Relaxed structures from a DFT study of an adlayer of NH2 on N-terminated ε-TaN(10-11)

They can include metastable forms and reference structures, such as a clean host or a free molecule. Learned potentials proposed many of the starting structures, and made any amorphous part.

A slab (H12N54Ta48), relaxed in rev-vdW-DF2 with the first 56 atoms held:
114
Lattice="10.7408 0 0 0 10.4199 0 0 0 25" pbc="T T F"
N 3.712 1.023 6
N 9.083 3.628 6
N 3.712 6.233 6
N 9.083 8.838 6
Ta 5.541 0 6.553
Ta 0.17 2.605 6.553
Ta 5.541 5.21 6.553
Ta 0.17 7.815 6.553
Ta 2.224 0 6.961
N 7.594 0.559 6.961
Ta 7.594 2.605 6.961
N 2.224 3.164 6.961
Ta 2.224 5.21 6.961
N 7.594 5.769 6.961
Ta 7.594 7.815 6.961
N 2.224 8.374 6.961
Ta 9.648 0 7.369
Ta 4.277 2.605 7.369
Ta 9.648 5.21 7.369
Ta 4.277 7.815 7.369
N 0.735 1.023 7.922
N 6.106 3.628 7.922
N 0.735 6.233 7.922
N 6.106 8.838 7.922
N 5.292 1.023 8.447
N 10.662 3.628 8.447
N 5.292 6.233 8.447
N 10.662 8.838 8.447
Ta 7.12 0 9
Ta 1.75 2.605 9
Ta 7.12 5.21 9
Ta 1.75 7.815 9
Ta 3.803 0 9.408
N 9.174 0.559 9.408
Ta 9.174 2.605 9.408
N 3.803 3.164 9.408
Ta 3.803 5.21 9.408
N 9.174 5.769 9.408
Ta 9.174 7.815 9.408
N 3.803 8.374 9.408
Ta 0.486 0 9.816
Ta 5.857 2.605 9.816
Ta 0.486 5.21 9.816
Ta 5.857 7.815 9.816
N 2.315 1.023 10.369
N 7.685 3.628 10.369
N 2.315 6.233 10.369
N 7.685 8.838 10.369
N 6.872 1.023 10.894
N 1.501 3.628 10.894
N 6.872 6.233 10.894
N 1.501 8.838 10.894
Ta 8.7 0 11.447
Ta 3.33 2.605 11.447
Ta 8.7 5.21 11.447
Ta 3.33 7.815 11.447
Ta 0.009 2.59 11.837
Ta 5.396 5.187 11.848
Ta 0.014 7.798 11.848
Ta 5.37 10.411 11.834
N 0.008 0.547 11.858
N 5.372 3.145 11.856
N 0.001 5.757 11.856
N 5.378 8.369 11.858
Ta 7.42 2.602 12.267
Ta 2.059 5.208 12.265
Ta 7.448 7.815 12.278
Ta 2.072 10.419 12.275
N 3.882 1.021 12.799
N 9.255 3.622 12.784
N 3.903 6.223 12.783
N 9.27 8.832 12.798
N 8.41 0.991 13.366
N 3.049 3.606 13.365
N 8.435 6.225 13.417
N 3.055 8.82 13.411
Ta 4.946 2.536 13.93
Ta 10.325 5.144 13.939
Ta 4.958 7.761 13.941
Ta 10.319 10.361 13.93
Ta 6.813 0.003 14.174
N 1.556 0.63 14.234
Ta 1.468 2.606 14.183
Ta 6.878 5.166 14.217
Ta 1.486 7.771 14.211
N 6.944 8.444 14.238
N 6.966 3.156 14.316
N 1.613 5.755 14.312
Ta 9.018 2.62 14.638
Ta 3.664 5.224 14.634
Ta 3.577 0.051 14.787
Ta 8.973 7.866 14.79
N 5.386 0.916 15.148
N 5.41 6.087 15.134
N 0.059 8.73 15.127
N 0.001 3.483 15.157
N 9.911 6.184 15.817
N 4.502 8.789 15.822
N 9.648 0.982 15.866
N 4.306 3.59 15.863
H 9.047 0.267 16.293
H 3.708 2.878 16.3
H 9.281 5.637 16.409
H 0.002 6.398 16.378
H 3.866 8.24 16.405
H 5.294 9.065 16.409
H 10.405 1.188 16.522
H 5.096 3.761 16.493
N 2.777 0.402 16.631
N 8.185 8.182 16.643
H 1.795 0.614 16.793
H 7.216 8.428 16.828
H 3.232 0.166 17.515
H 8.648 7.919 17.515

A slab (H16N56Ta48), relaxed in rev-vdW-DF2 with the first 56 atoms held:
120
Lattice="10.7408 0 0 0 10.4199 0 0 0 25" pbc="T T F"
N 3.712 1.023 6
N 9.083 3.628 6
N 3.712 6.233 6
N 9.083 8.838 6
Ta 5.541 0 6.553
Ta 0.17 2.605 6.553
Ta 5.541 5.21 6.553
Ta 0.17 7.815 6.553
Ta 2.224 0 6.961
N 7.594 0.559 6.961
Ta 7.594 2.605 6.961
N 2.224 3.164 6.961
Ta 2.224 5.21 6.961
N 7.594 5.769 6.961
Ta 7.594 7.815 6.961
N 2.224 8.374 6.961
Ta 9.648 0 7.369
Ta 4.277 2.605 7.369
Ta 9.648 5.21 7.369
Ta 4.277 7.815 7.369
N 0.735 1.023 7.922
N 6.106 3.628 7.922
N 0.735 6.233 7.922
N 6.106 8.838 7.922
N 5.292 1.023 8.447
N 10.662 3.628 8.447
N 5.292 6.233 8.447
N 10.662 8.838 8.447
Ta 7.12 0 9
Ta 1.75 2.605 9
Ta 7.12 5.21 9
Ta 1.75 7.815 9
Ta 3.803 0 9.408
N 9.174 0.559 9.408
Ta 9.174 2.605 9.408
N 3.803 3.164 9.408
Ta 3.803 5.21 9.408
N 9.174 5.769 9.408
Ta 9.174 7.815 9.408
N 3.803 8.374 9.408
Ta 0.486 0 9.816
Ta 5.857 2.605 9.816
Ta 0.486 5.21 9.816
Ta 5.857 7.815 9.816
N 2.315 1.023 10.369
N 7.685 3.628 10.369
N 2.315 6.233 10.369
N 7.685 8.838 10.369
N 6.872 1.023 10.894
N 1.501 3.628 10.894
N 6.872 6.233 10.894
N 1.501 8.838 10.894
Ta 8.7 0 11.447
Ta 3.33 2.605 11.447
Ta 8.7 5.21 11.447
Ta 3.33 7.815 11.447
Ta 0.003 2.597 11.835
Ta 5.373 5.201 11.835
Ta 0.003 7.806 11.835
Ta 5.373 10.411 11.835
N 0.007 0.553 11.852
N 5.378 3.158 11.852
N 0.007 5.763 11.852
N 5.378 8.367 11.852
Ta 7.447 2.603 12.271
Ta 2.077 5.208 12.271
Ta 7.447 7.813 12.271
Ta 2.077 10.418 12.271
N 3.886 1.015 12.799
N 9.257 3.62 12.799
N 3.886 6.225 12.799
N 9.257 8.83 12.799
N 8.431 1.001 13.413
N 3.061 3.605 13.414
N 8.431 6.21 13.413
N 3.061 8.816 13.413
Ta 4.967 2.537 13.918
Ta 10.337 5.142 13.918
Ta 4.966 7.746 13.919
Ta 10.337 10.352 13.918
N 1.572 0.61 14.238
Ta 1.448 2.592 14.172
N 6.942 3.214 14.237
Ta 6.819 5.197 14.172
N 1.572 5.819 14.237
Ta 1.449 7.801 14.172
N 6.942 8.424 14.238
Ta 6.819 10.406 14.172
Ta 3.584 0.028 14.785
Ta 8.954 2.633 14.786
Ta 3.583 5.237 14.786
Ta 8.954 7.843 14.786
N 5.394 0.883 15.135
N 0.023 3.489 15.135
N 5.394 6.093 15.135
N 0.024 8.698 15.135
N 9.827 0.917 15.802
N 4.458 3.522 15.802
N 9.826 6.128 15.802
N 4.456 8.733 15.803
H 9.194 0.318 16.345
H 3.826 2.922 16.347
H 9.193 5.527 16.346
H 3.823 8.134 16.348
H 10.612 1.157 16.413
H 5.243 3.763 16.412
H 10.611 6.368 16.414
H 5.241 8.973 16.414
N 2.819 0.417 16.636
N 8.187 3.018 16.636
N 2.811 5.608 16.636
N 8.19 8.232 16.636
H 1.842 0.631 16.823
H 7.21 3.23 16.822
H 1.836 5.831 16.82
H 7.213 8.446 16.822
H 3.291 0.175 17.509
H 8.657 2.772 17.509
H 3.277 5.359 17.51
H 8.66 7.987 17.509

A slab (H16N56Ta48), relaxed in rev-vdW-DF2 with the first 56 atoms held:
120
Lattice="10.7408 0 0 0 10.4199 0 0 0 25" pbc="T T F"
N 3.712 1.023 6
N 9.083 3.628 6
N 3.712 6.233 6
N 9.083 8.838 6
Ta 5.541 0 6.553
Ta 0.17 2.605 6.553
Ta 5.541 5.21 6.553
Ta 0.17 7.815 6.553
Ta 2.224 0 6.961
N 7.594 0.559 6.961
Ta 7.594 2.605 6.961
N 2.224 3.164 6.961
Ta 2.224 5.21 6.961
N 7.594 5.769 6.961
Ta 7.594 7.815 6.961
N 2.224 8.374 6.961
Ta 9.648 0 7.369
Ta 4.277 2.605 7.369
Ta 9.648 5.21 7.369
Ta 4.277 7.815 7.369
N 0.735 1.023 7.922
N 6.106 3.628 7.922
N 0.735 6.233 7.922
N 6.106 8.838 7.922
N 5.292 1.023 8.447
N 10.662 3.628 8.447
N 5.292 6.233 8.447
N 10.662 8.838 8.447
Ta 7.12 0 9
Ta 1.75 2.605 9
Ta 7.12 5.21 9
Ta 1.75 7.815 9
Ta 3.803 0 9.408
N 9.174 0.559 9.408
Ta 9.174 2.605 9.408
N 3.803 3.164 9.408
Ta 3.803 5.21 9.408
N 9.174 5.769 9.408
Ta 9.174 7.815 9.408
N 3.803 8.374 9.408
Ta 0.486 0 9.816
Ta 5.857 2.605 9.816
Ta 0.486 5.21 9.816
Ta 5.857 7.815 9.816
N 2.315 1.023 10.369
N 7.685 3.628 10.369
N 2.315 6.233 10.369
N 7.685 8.838 10.369
N 6.872 1.023 10.894
N 1.501 3.628 10.894
N 6.872 6.233 10.894
N 1.501 8.838 10.894
Ta 8.7 0 11.447
Ta 3.33 2.605 11.447
Ta 8.7 5.21 11.447
Ta 3.33 7.815 11.447
N 0.012 0.562 11.837
Ta 10.74 2.599 11.843
Ta 5.374 5.208 11.838
Ta 0.004 7.799 11.83
Ta 5.39 10.416 11.849
N 5.376 3.164 11.85
N 0.005 5.756 11.855
N 5.387 8.377 11.854
Ta 2.072 0.003 12.246
Ta 7.44 2.603 12.27
Ta 2.066 5.195 12.285
Ta 7.449 7.83 12.282
N 3.895 1.025 12.77
N 9.254 3.618 12.801
N 3.889 6.23 12.8
N 9.266 8.833 12.791
N 3.05 8.788 13.342
N 8.45 0.988 13.365
N 8.427 6.225 13.417
N 3.035 3.591 13.471
Ta 4.959 2.568 13.92
Ta 10.309 5.138 13.937
Ta 4.976 7.786 13.911
Ta 10.381 10.344 13.9
N 6.945 3.215 14.23
Ta 6.834 5.201 14.181
Ta 1.446 7.802 14.159
Ta 6.867 0.069 14.314
N 1.664 0.536 14.271
N 1.562 5.818 14.25
N 6.946 8.508 14.252
Ta 1.463 2.568 14.377
Ta 3.653 10.389 14.605
Ta 8.983 2.516 14.752
Ta 3.606 5.288 14.767
Ta 8.956 7.88 14.79
N 5.423 6.161 15.118
N 0.036 8.695 15.137
N 5.261 0.924 15.173
N 10.654 3.542 15.186
N 10.044 0.913 15.776
N 4.504 3.616 15.777
N 9.831 6.178 15.816
N 4.247 8.771 15.859
N 7.643 1.591 16.118
H 0.175 1.187 16.252
H 6.723 1.982 16.322
H 3.761 3.103 16.287
H 3.671 8.008 16.251
H 9.541 0.248 16.372
N 1.956 2.285 16.404
H 5.269 3.833 16.421
H 9.19 5.62 16.387
H 10.633 6.408 16.408
H 4.989 8.976 16.534
N 2.925 5.882 16.617
N 8.183 8.263 16.643
H 1.938 5.968 16.849
H 7.202 8.471 16.818
H 7.961 1.063 16.934
H 2.409 1.485 16.858
H 1.526 2.877 17.12
H 3.464 5.735 17.473
H 8.643 8.006 17.518

A slab (H20N58Ta48), relaxed in rev-vdW-DF2 with the first 56 atoms held:
126
Lattice="10.7408 0 0 0 10.4199 0 0 0 25" pbc="T T F"
N 3.712 1.023 6
N 9.083 3.628 6
N 3.712 6.233 6
N 9.083 8.838 6
Ta 5.541 0 6.553
Ta 0.17 2.605 6.553
Ta 5.541 5.21 6.553
Ta 0.17 7.815 6.553
Ta 2.224 0 6.961
N 7.594 0.559 6.961
Ta 7.594 2.605 6.961
N 2.224 3.164 6.961
Ta 2.224 5.21 6.961
N 7.594 5.769 6.961
Ta 7.594 7.815 6.961
N 2.224 8.374 6.961
Ta 9.648 0 7.369
Ta 4.277 2.605 7.369
Ta 9.648 5.21 7.369
Ta 4.277 7.815 7.369
N 0.735 1.023 7.922
N 6.106 3.628 7.922
N 0.735 6.233 7.922
N 6.106 8.838 7.922
N 5.292 1.023 8.447
N 10.662 3.628 8.447
N 5.292 6.233 8.447
N 10.662 8.838 8.447
Ta 7.12 0 9
Ta 1.75 2.605 9
Ta 7.12 5.21 9
Ta 1.75 7.815 9
Ta 3.803 0 9.408
N 9.174 0.559 9.408
Ta 9.174 2.605 9.408
N 3.803 3.164 9.408
Ta 3.803 5.21 9.408
N 9.174 5.769 9.408
Ta 9.174 7.815 9.408
N 3.803 8.374 9.408
Ta 0.486 0 9.816
Ta 5.857 2.605 9.816
Ta 0.486 5.21 9.816
Ta 5.857 7.815 9.816
N 2.315 1.023 10.369
N 7.685 3.628 10.369
N 2.315 6.233 10.369
N 7.685 8.838 10.369
N 6.872 1.023 10.894
N 1.501 3.628 10.894
N 6.872 6.233 10.894
N 1.501 8.838 10.894
Ta 8.7 0 11.447
Ta 3.33 2.605 11.447
Ta 8.7 5.21 11.447
Ta 3.33 7.815 11.447
Ta 5.381 0.007 11.849
N 0.017 0.576 11.83
Ta 10.732 2.612 11.833
Ta 5.366 5.204 11.828
Ta 0.016 7.808 11.847
N 5.393 8.39 11.828
N 5.375 3.167 11.853
N 0.011 5.767 11.853
Ta 2.087 0.013 12.246
Ta 7.44 2.611 12.26
Ta 2.071 5.201 12.285
Ta 7.457 7.817 12.273
N 3.89 1.024 12.796
N 9.249 3.624 12.796
N 3.895 6.225 12.785
N 9.274 8.831 12.787
N 8.441 0.969 13.361
N 3.075 8.789 13.359
N 3.035 3.592 13.465
N 8.417 6.194 13.462
Ta 4.963 2.561 13.93
Ta 10.34 5.167 13.918
Ta 5.018 7.779 13.873
Ta 10.39 10.372 13.886
N 1.623 0.612 14.196
N 6.962 3.158 14.22
N 1.579 5.848 14.25
Ta 1.477 7.842 14.249
N 6.98 8.509 14.228
Ta 6.822 0.074 14.295
Ta 6.836 5.175 14.345
Ta 1.435 2.607 14.363
Ta 8.964 2.487 14.735
Ta 3.588 10.309 14.733
Ta 3.61 5.298 14.773
Ta 8.969 7.88 14.772
N 5.365 6.195 15.126
N 10.723 8.75 15.129
N 5.231 0.927 15.181
N 10.597 3.567 15.176
N 10.03 0.924 15.774
N 4.51 3.624 15.77
N 9.844 6.193 15.778
N 4.622 8.718 15.782
N 7.64 1.592 16.128
N 2.337 9.627 16.243
H 0.137 1.26 16.257
H 6.698 1.944 16.308
H 3.79 3.12 16.312
H 9.119 5.634 16.265
H 4.09 8.039 16.339
H 5.444 8.995 16.32
H 1.357 9.893 16.335
H 9.533 0.254 16.37
N 1.907 2.361 16.387
H 5.322 3.863 16.355
N 7.325 4.819 16.366
H 10.605 6.385 16.431
N 2.907 5.902 16.614
N 8.267 8.416 16.636
H 2.376 1.567 16.833
H 7.662 3.961 16.812
H 1.915 5.924 16.849
H 7.941 1.036 16.932
H 7.277 8.476 16.869
H 2.616 9.067 17.05
H 1.491 2.975 17.091
H 7.024 5.485 17.08
H 3.454 5.776 17.47
H 8.798 8.222 17.488

A slab (H20N58Ta48), relaxed in rev-vdW-DF2 with the first 56 atoms held:
126
Lattice="10.7408 0 0 0 10.4199 0 0 0 25" pbc="T T F"
N 3.712 1.023 6
N 9.083 3.628 6
N 3.712 6.233 6
N 9.083 8.838 6
Ta 5.541 0 6.553
Ta 0.17 2.605 6.553
Ta 5.541 5.21 6.553
Ta 0.17 7.815 6.553
Ta 2.224 0 6.961
N 7.594 0.559 6.961
Ta 7.594 2.605 6.961
N 2.224 3.164 6.961
Ta 2.224 5.21 6.961
N 7.594 5.769 6.961
Ta 7.594 7.815 6.961
N 2.224 8.374 6.961
Ta 9.648 0 7.369
Ta 4.277 2.605 7.369
Ta 9.648 5.21 7.369
Ta 4.277 7.815 7.369
N 0.735 1.023 7.922
N 6.106 3.628 7.922
N 0.735 6.233 7.922
N 6.106 8.838 7.922
N 5.292 1.023 8.447
N 10.662 3.628 8.447
N 5.292 6.233 8.447
N 10.662 8.838 8.447
Ta 7.12 0 9
Ta 1.75 2.605 9
Ta 7.12 5.21 9
Ta 1.75 7.815 9
Ta 3.803 0 9.408
N 9.174 0.559 9.408
Ta 9.174 2.605 9.408
N 3.803 3.164 9.408
Ta 3.803 5.21 9.408
N 9.174 5.769 9.408
Ta 9.174 7.815 9.408
N 3.803 8.374 9.408
Ta 0.486 0 9.816
Ta 5.857 2.605 9.816
Ta 0.486 5.21 9.816
Ta 5.857 7.815 9.816
N 2.315 1.023 10.369
N 7.685 3.628 10.369
N 2.315 6.233 10.369
N 7.685 8.838 10.369
N 6.872 1.023 10.894
N 1.501 3.628 10.894
N 6.872 6.233 10.894
N 1.501 8.838 10.894
Ta 8.7 0 11.447
Ta 3.33 2.605 11.447
Ta 8.7 5.21 11.447
Ta 3.33 7.815 11.447
Ta 5.381 0.007 11.849
N 0.017 0.576 11.829
Ta 10.732 2.611 11.832
Ta 5.366 5.205 11.828
Ta 0.016 7.808 11.847
N 5.393 8.39 11.829
N 5.375 3.167 11.853
N 0.011 5.767 11.853
Ta 2.087 0.013 12.246
Ta 7.44 2.611 12.26
Ta 2.071 5.201 12.284
Ta 7.457 7.817 12.273
N 3.89 1.024 12.796
N 9.249 3.624 12.796
N 3.895 6.225 12.785
N 9.274 8.831 12.787
N 8.441 0.97 13.36
N 3.075 8.79 13.359
N 3.035 3.592 13.465
N 8.417 6.194 13.462
Ta 4.963 2.561 13.93
Ta 10.34 5.167 13.918
Ta 5.018 7.779 13.873
Ta 10.39 10.372 13.886
N 1.623 0.612 14.195
N 6.962 3.159 14.22
N 1.579 5.847 14.25
Ta 1.476 7.841 14.247
N 6.98 8.51 14.229
Ta 6.822 0.074 14.295
Ta 6.836 5.176 14.346
Ta 1.435 2.607 14.362
Ta 8.964 2.486 14.735
Ta 3.588 10.31 14.734
Ta 3.61 5.298 14.772
Ta 8.97 7.88 14.772
N 5.364 6.195 15.127
N 10.725 8.749 15.128
N 5.232 0.927 15.18
N 10.597 3.567 15.175
N 10.031 0.923 15.774
N 4.51 3.625 15.77
N 9.845 6.193 15.777
N 4.62 8.718 15.782
N 7.641 1.592 16.128
H 0.137 1.261 16.258
H 6.699 1.944 16.308
H 3.788 3.122 16.312
H 9.12 5.635 16.265
H 4.086 8.039 16.338
H 5.442 8.992 16.321
N 2.341 9.641 16.251
H 1.36 9.903 16.341
H 9.534 0.253 16.371
N 1.907 2.366 16.386
H 5.321 3.865 16.355
N 7.323 4.821 16.367
H 10.606 6.385 16.431
N 2.908 5.904 16.613
N 8.267 8.418 16.636
H 2.378 1.575 16.834
H 7.664 3.966 16.813
H 1.916 5.922 16.85
H 7.941 1.035 16.931
H 7.277 8.479 16.868
H 1.489 2.981 17.088
H 7.02 5.486 17.082
H 2.62 9.08 17.057
H 3.457 5.782 17.467
H 8.796 8.226 17.49

A slab (H20N58Ta48), relaxed in rev-vdW-DF2 with the first 56 atoms held:
126
Lattice="10.7408 0 0 0 10.4199 0 0 0 25" pbc="T T F"
N 3.712 1.023 6
N 9.083 3.628 6
N 3.712 6.233 6
N 9.083 8.838 6
Ta 5.541 0 6.553
Ta 0.17 2.605 6.553
Ta 5.541 5.21 6.553
Ta 0.17 7.815 6.553
Ta 2.224 0 6.961
N 7.594 0.559 6.961
Ta 7.594 2.605 6.961
N 2.224 3.164 6.961
Ta 2.224 5.21 6.961
N 7.594 5.769 6.961
Ta 7.594 7.815 6.961
N 2.224 8.374 6.961
Ta 9.648 0 7.369
Ta 4.277 2.605 7.369
Ta 9.648 5.21 7.369
Ta 4.277 7.815 7.369
N 0.735 1.023 7.922
N 6.106 3.628 7.922
N 0.735 6.233 7.922
N 6.106 8.838 7.922
N 5.292 1.023 8.447
N 10.662 3.628 8.447
N 5.292 6.233 8.447
N 10.662 8.838 8.447
Ta 7.12 0 9
Ta 1.75 2.605 9
Ta 7.12 5.21 9
Ta 1.75 7.815 9
Ta 3.803 0 9.408
N 9.174 0.559 9.408
Ta 9.174 2.605 9.408
N 3.803 3.164 9.408
Ta 3.803 5.21 9.408
N 9.174 5.769 9.408
Ta 9.174 7.815 9.408
N 3.803 8.374 9.408
Ta 0.486 0 9.816
Ta 5.857 2.605 9.816
Ta 0.486 5.21 9.816
Ta 5.857 7.815 9.816
N 2.315 1.023 10.369
N 7.685 3.628 10.369
N 2.315 6.233 10.369
N 7.685 8.838 10.369
N 6.872 1.023 10.894
N 1.501 3.628 10.894
N 6.872 6.233 10.894
N 1.501 8.838 10.894
Ta 8.7 0 11.447
Ta 3.33 2.605 11.447
Ta 8.7 5.21 11.447
Ta 3.33 7.815 11.447
Ta 5.359 0.012 11.84
N 0.009 0.568 11.834
Ta 10.739 2.611 11.848
Ta 5.381 5.202 11.835
Ta 0.01 7.81 11.837
N 5.387 8.396 11.829
N 5.381 3.155 11.858
N 0.017 5.77 11.851
Ta 2.075 10.418 12.242
Ta 7.458 2.598 12.284
Ta 2.084 5.209 12.285
Ta 7.458 7.826 12.253
N 3.868 1.03 12.814
N 9.259 3.616 12.841
N 3.903 6.232 12.786
N 9.262 8.83 12.775
N 8.441 0.982 13.395
N 8.442 6.213 13.398
N 3.085 8.808 13.367
N 3.068 3.603 13.484
Ta 4.986 2.564 13.932
Ta 10.375 5.163 13.904
Ta 5.009 7.781 13.88
Ta 10.331 10.359 13.888
N 1.542 0.533 14.157
N 6.949 3.216 14.249
Ta 6.841 5.21 14.158
N 1.594 5.875 14.242
N 6.973 8.482 14.193
Ta 6.823 0.045 14.262
Ta 1.476 2.574 14.297
Ta 1.492 7.852 14.278
Ta 3.629 5.304 14.776
Ta 8.936 7.834 14.778
Ta 3.525 10.363 14.813
Ta 8.926 2.587 14.9
N 5.199 0.972 15.147
N 0.022 3.519 15.136
N 5.45 6.16 15.11
N 10.636 8.745 15.126
N 10.063 0.99 15.815
N 4.643 3.685 15.792
N 9.816 6.128 15.768
N 4.69 8.795 15.785
N 7.547 1.197 15.989
N 2.581 1.601 16.074
N 2.218 9.149 16.072
H 0.161 1.333 16.284
H 5.486 3.981 16.288
H 9.171 5.479 16.265
H 5.53 9.131 16.259
H 1.292 9.488 16.347
H 9.638 0.299 16.438
H 6.704 1.641 16.361
H 10.569 6.371 16.417
H 4.259 8.097 16.397
H 4.061 3.22 16.483
H 1.901 1.018 16.568
N 2.852 5.592 16.643
N 8.124 8.186 16.644
H 7.954 0.645 16.747
N 8.529 3.705 16.657
H 3.109 2.046 16.829
H 1.876 5.816 16.83
H 7.117 8.099 16.783
H 2.594 8.609 16.854
H 7.682 3.511 17.195
H 9.309 3.761 17.319
H 3.322 5.345 17.516
H 8.59 7.847 17.488

A slab (H22N59Ta48), relaxed in rev-vdW-DF2 with the first 56 atoms held:
129
Lattice="10.7408 0 0 0 10.4199 0 0 0 25" pbc="T T F"
N 3.712 1.023 6
N 9.083 3.628 6
N 3.712 6.233 6
N 9.083 8.838 6
Ta 5.541 0 6.553
Ta 0.17 2.605 6.553
Ta 5.541 5.21 6.553
Ta 0.17 7.815 6.553
Ta 2.224 0 6.961
N 7.594 0.559 6.961
Ta 7.594 2.605 6.961
N 2.224 3.164 6.961
Ta 2.224 5.21 6.961
N 7.594 5.769 6.961
Ta 7.594 7.815 6.961
N 2.224 8.374 6.961
Ta 9.648 0 7.369
Ta 4.277 2.605 7.369
Ta 9.648 5.21 7.369
Ta 4.277 7.815 7.369
N 0.735 1.023 7.922
N 6.106 3.628 7.922
N 0.735 6.233 7.922
N 6.106 8.838 7.922
N 5.292 1.023 8.447
N 10.662 3.628 8.447
N 5.292 6.233 8.447
N 10.662 8.838 8.447
Ta 7.12 0 9
Ta 1.75 2.605 9
Ta 7.12 5.21 9
Ta 1.75 7.815 9
Ta 3.803 0 9.408
N 9.174 0.559 9.408
Ta 9.174 2.605 9.408
N 3.803 3.164 9.408
Ta 3.803 5.21 9.408
N 9.174 5.769 9.408
Ta 9.174 7.815 9.408
N 3.803 8.374 9.408
Ta 0.486 0 9.816
Ta 5.857 2.605 9.816
Ta 0.486 5.21 9.816
Ta 5.857 7.815 9.816
N 2.315 1.023 10.369
N 7.685 3.628 10.369
N 2.315 6.233 10.369
N 7.685 8.838 10.369
N 6.872 1.023 10.894
N 1.501 3.628 10.894
N 6.872 6.233 10.894
N 1.501 8.838 10.894
Ta 8.7 0 11.447
Ta 3.33 2.605 11.447
Ta 8.7 5.21 11.447
Ta 3.33 7.815 11.447
N 0.028 0.578 11.834
Ta 10.732 2.612 11.826
N 5.376 3.167 11.85
Ta 5.365 5.204 11.826
N 0.012 5.774 11.844
Ta 0.005 7.811 11.824
N 5.39 8.389 11.826
Ta 5.376 0.008 11.851
Ta 2.108 0.011 12.283
Ta 7.444 2.615 12.252
Ta 2.073 5.203 12.287
Ta 7.458 7.815 12.258
N 3.897 1.019 12.826
N 9.25 3.63 12.783
N 3.892 6.22 12.787
N 9.268 8.834 12.773
N 8.453 0.976 13.352
N 8.42 6.194 13.444
N 3.096 8.793 13.391
N 3.039 3.586 13.458
Ta 4.977 2.555 13.923
Ta 10.341 5.181 13.912
Ta 5.016 7.775 13.866
Ta 10.399 10.384 13.889
Ta 6.843 0.054 14.243
N 6.975 3.168 14.211
N 6.98 8.481 14.201
N 1.637 0.631 14.266
Ta 6.835 5.184 14.333
N 1.583 5.845 14.261
Ta 1.484 7.84 14.256
Ta 1.421 2.633 14.372
Ta 8.956 2.493 14.741
Ta 3.608 5.273 14.784
Ta 8.955 7.876 14.765
Ta 3.588 10.331 14.934
N 5.339 0.936 15.116
N 5.359 6.185 15.111
N 10.656 8.773 15.095
N 10.532 3.608 15.159
N 10.029 0.938 15.781
N 4.56 3.616 15.771
N 9.84 6.206 15.774
N 4.74 8.712 15.787
N 2.203 8.967 15.999
N 7.698 1.728 16.22
H 0.137 1.256 16.27
H 6.717 1.992 16.32
H 5.392 3.886 16.315
N 7.343 4.838 16.348
H 9.129 5.631 16.263
H 5.585 9.039 16.256
H 9.519 0.273 16.373
N 1.81 2.738 16.357
H 3.881 3.133 16.369
H 10.608 6.4 16.419
H 4.303 8.024 16.407
H 1.384 9.434 16.396
N 8.249 8.466 16.619
N 2.989 5.908 16.651
H 2.61 8.365 16.72
H 2.463 2.067 16.819
H 7.68 3.978 16.79
N 3.531 0.649 16.913
H 2.006 5.845 16.919
H 7.265 8.414 16.883
H 7.983 1.162 17.021
H 1.255 3.305 16.998
H 7.053 5.512 17.061
H 4.424 0.967 17.293
H 3.565 5.701 17.471
H 8.816 8.332 17.46
H 3.018 0.148 17.64
